Relaxed structures from a DFT study of these cases:
- P in place of one Al atom in the top plane of the Al-terminated Al3Ta(110) surface
- P in place of one Al atom 1.1 Å below the Al-terminated Al3Ta(110) surface
- P in place of one Al atom 4.0 Å below the Al-terminated Al3Ta(110) surface
- P in place of one Al atom 5.3 Å below the Al-terminated Al3Ta(110) surface

They can include metastable forms, forms that only their symmetry keeps from distorting, and reference structures, such as a clean host or a free molecule. Many lattices were held, and may come from another functional. Learned potentials proposed many of the starting structures, and made any amorphous part.

A slab (41 Al, 1 P and 12 Ta atoms), relaxed in rev-vdW-DF2 with the first 18 atoms held:
54
Lattice="8.5481 0 0 -4.2741 8.1571 0 0 0 24.4" pbc="T T F"
Al 2.137 1.359 5.5
Al 6.411 1.359 5.5
Al -2.137 4.079 5.5
Al 2.137 4.079 5.5
Al -2.137 6.798 5.5
Al 2.137 6.798 5.5
Ta 0 0 6.859
Al 4.274 0 6.859
Al 0 2.719 6.859
Ta 4.274 2.719 6.859
Ta 0 5.438 6.859
Al 4.274 5.438 6.859
Al 2.137 1.359 8.219
Al 6.411 1.359 8.219
Al -2.137 4.079 8.219
Al 2.137 4.079 8.219
Al -2.137 6.798 8.219
Al 2.137 6.798 8.219
Al 0.001 0 9.591
Ta 4.274 0 9.615
Ta 0.001 2.719 9.608
Al 4.274 2.719 9.592
Al 0.003 5.438 9.591
Ta 4.272 5.438 9.608
Al 2.136 1.359 10.946
Al 6.413 1.362 10.935
Al -2.137 4.079 10.931
Al 2.137 4.079 10.942
Al -2.139 6.796 10.935
Al 2.138 6.798 10.946
Ta 0 0 12.316
Al 4.276 0 12.321
Al 0.007 2.718 12.316
Ta 4.279 2.722 12.324
Ta -0.005 5.435 12.324
Al 4.271 5.44 12.316
Al 6.408 1.35 13.62
Al -2.137 4.078 13.636
Al 2.138 4.079 13.647
Al -2.134 6.808 13.62
Al 2.138 1.359 13.655
Al 2.136 6.798 13.655
Ta 4.274 0 15.039
Ta -0.027 2.717 15.002
Ta 4.301 5.441 15.003
Al 0.001 0 15.235
Al 4.242 2.716 15.22
Al 0.032 5.441 15.22
P -2.137 4.077 16.142
Al 2.11 1.385 16.309
Al 6.398 1.373 16.257
Al 2.137 4.078 16.317
Al -2.123 6.784 16.257
Al 2.164 6.772 16.309

A slab (41 Al, 1 P and 12 Ta atoms), relaxed in rev-vdW-DF2 with the first 18 atoms held:
54
Lattice="8.5481 0 0 -4.2741 8.1571 0 0 0 24.4" pbc="T T F"
Al 2.137 1.359 5.5
Al 6.411 1.359 5.5
Al -2.137 4.079 5.5
Al 2.137 4.079 5.5
Al -2.137 6.798 5.5
Al 2.137 6.798 5.5
Ta 0 0 6.859
Al 4.274 0 6.859
Al 0 2.719 6.859
Ta 4.274 2.719 6.859
Ta 0 5.438 6.859
Al 4.274 5.438 6.859
Al 2.137 1.359 8.219
Al 6.411 1.359 8.219
Al -2.137 4.079 8.219
Al 2.137 4.079 8.219
Al -2.137 6.798 8.219
Al 2.137 6.798 8.219
Al 0 0 9.603
Ta 4.274 0 9.612
Ta 0 2.715 9.614
Al 4.275 2.72 9.582
Al 0.001 5.437 9.582
Ta 4.274 5.442 9.614
Al 2.134 1.358 10.938
Al 6.414 1.358 10.938
Al -2.137 4.078 10.938
Al 2.137 4.078 10.938
Al -2.14 6.798 10.938
Al 2.14 6.799 10.938
Al 4.274 0 12.294
Al 0.001 2.717 12.313
Ta 4.274 2.723 12.306
Ta 0 5.434 12.306
Al 4.274 5.44 12.313
Ta 0 0 12.415
Al 2.185 1.362 13.629
Al 6.362 1.362 13.629
Al -2.137 4.078 13.643
Al 2.137 4.078 13.643
Al -2.089 6.795 13.629
Al 2.088 6.794 13.629
Ta 4.274 0 15
Ta -0.001 2.581 15
Ta 4.273 5.576 15
P 0 0 15.191
Al 4.273 2.766 15.209
Al -0.001 5.391 15.209
Al 2.171 1.348 16.279
Al 6.376 1.348 16.279
Al -2.138 4.078 16.292
Al 2.136 4.078 16.292
Al -2.103 6.809 16.279
Al 2.102 6.809 16.279

A slab (41 Al, 1 P and 12 Ta atoms), relaxed in rev-vdW-DF2 with the first 18 atoms held:
54
Lattice="8.5481 0 0 -4.2741 8.1571 0 0 0 24.4" pbc="T T F"
Al 2.137 1.359 5.5
Al 6.411 1.359 5.5
Al -2.137 4.079 5.5
Al 2.137 4.079 5.5
Al -2.137 6.798 5.5
Al 2.137 6.798 5.5
Ta 0 0 6.859
Al 4.274 0 6.859
Al 0 2.719 6.859
Ta 4.274 2.719 6.859
Ta 0 5.438 6.859
Al 4.274 5.438 6.859
Al 2.137 1.359 8.219
Al 6.411 1.359 8.219
Al -2.137 4.079 8.219
Al 2.137 4.079 8.219
Al -2.137 6.798 8.219
Al 2.137 6.798 8.219
Ta 4.274 0.012 9.6
Ta 0 2.707 9.6
Al 4.274 2.725 9.577
Al 0.001 5.438 9.569
Al 4.275 8.151 9.577
Ta 4.274 5.438 9.74
Al 2.137 1.36 10.93
Al 6.411 1.36 10.93
Al -2.087 4.075 10.934
Al 2.088 4.075 10.934
Al -2.087 6.802 10.934
Al 2.088 6.802 10.933
Al 4.275 0.034 12.296
Al 0.001 2.686 12.296
Ta 4.274 2.821 12.289
Ta 0 5.438 12.284
P 4.274 5.438 12.291
Ta 4.274 8.055 12.289
Al 2.137 1.36 13.625
Al 6.411 1.36 13.625
Al -2.076 4.08 13.62
Al 2.076 4.081 13.62
Al -2.076 6.796 13.62
Al 2.076 6.796 13.62
Ta 4.274 5.439 14.796
Ta 4.274 0.011 14.986
Ta 0 2.709 14.986
Al 4.274 2.734 15.21
Al 0 5.439 15.244
Al 4.273 8.143 15.21
Al 2.15 4.092 16.246
Al 6.398 4.093 16.246
Al -2.151 6.786 16.246
Al 2.149 6.786 16.245
Al 2.137 1.36 16.258
Al 6.411 1.36 16.258

A slab (41 Al, 1 P and 12 Ta atoms), relaxed in rev-vdW-DF2 with the first 18 atoms held:
54
Lattice="8.5481 0 0 -4.2741 8.1571 0 0 0 24.4" pbc="T T F"
Al 2.137 1.359 5.5
Al 6.411 1.359 5.5
Al -2.137 4.079 5.5
Al 2.137 4.079 5.5
Al -2.137 6.798 5.5
Al 2.137 6.798 5.5
Ta 0 0 6.859
Al 4.274 0 6.859
Al 0 2.719 6.859
Ta 4.274 2.719 6.859
Ta 0 5.438 6.859
Al 4.274 5.438 6.859
Al 2.137 1.359 8.219
Al 6.411 1.359 8.219
Al -2.137 4.079 8.219
Al 2.137 4.079 8.219
Al -2.137 6.798 8.219
Al 2.137 6.798 8.219
Al 0.001 0 9.579
Ta 4.274 0 9.617
Al 4.336 2.689 9.553
Al -0.059 5.468 9.553
Ta 0.053 2.767 9.654
Ta 4.221 5.389 9.655
Al 2.137 1.36 10.943
Al 6.414 1.353 10.944
Al -2.136 4.078 10.944
P 2.137 4.077 10.947
Al -2.139 6.804 10.944
Al 2.138 6.797 10.942
Ta 0.001 0 12.298
Al 4.276 0.001 12.312
Al -0.064 2.69 12.34
Ta 4.225 2.764 12.258
Ta 0.05 5.394 12.258
Al 4.342 5.468 12.34
Al 2.14 1.364 13.646
Al 2.138 4.079 13.649
Al 2.137 6.795 13.646
Al 6.401 1.355 13.652
Al -2.136 4.079 13.655
Al -2.124 6.805 13.652
Ta 4.275 0.001 15.002
Ta 0.001 2.724 15.006
Ta 4.276 5.435 15.005
Al 4.271 2.72 15.238
Al 0.005 5.438 15.237
Al 0.002 0 15.256
Al 2.14 1.366 16.289
Al 6.412 1.361 16.288
Al -2.135 4.08 16.286
Al 2.139 4.08 16.298
Al -2.135 6.798 16.288
Al 2.137 6.793 16.289
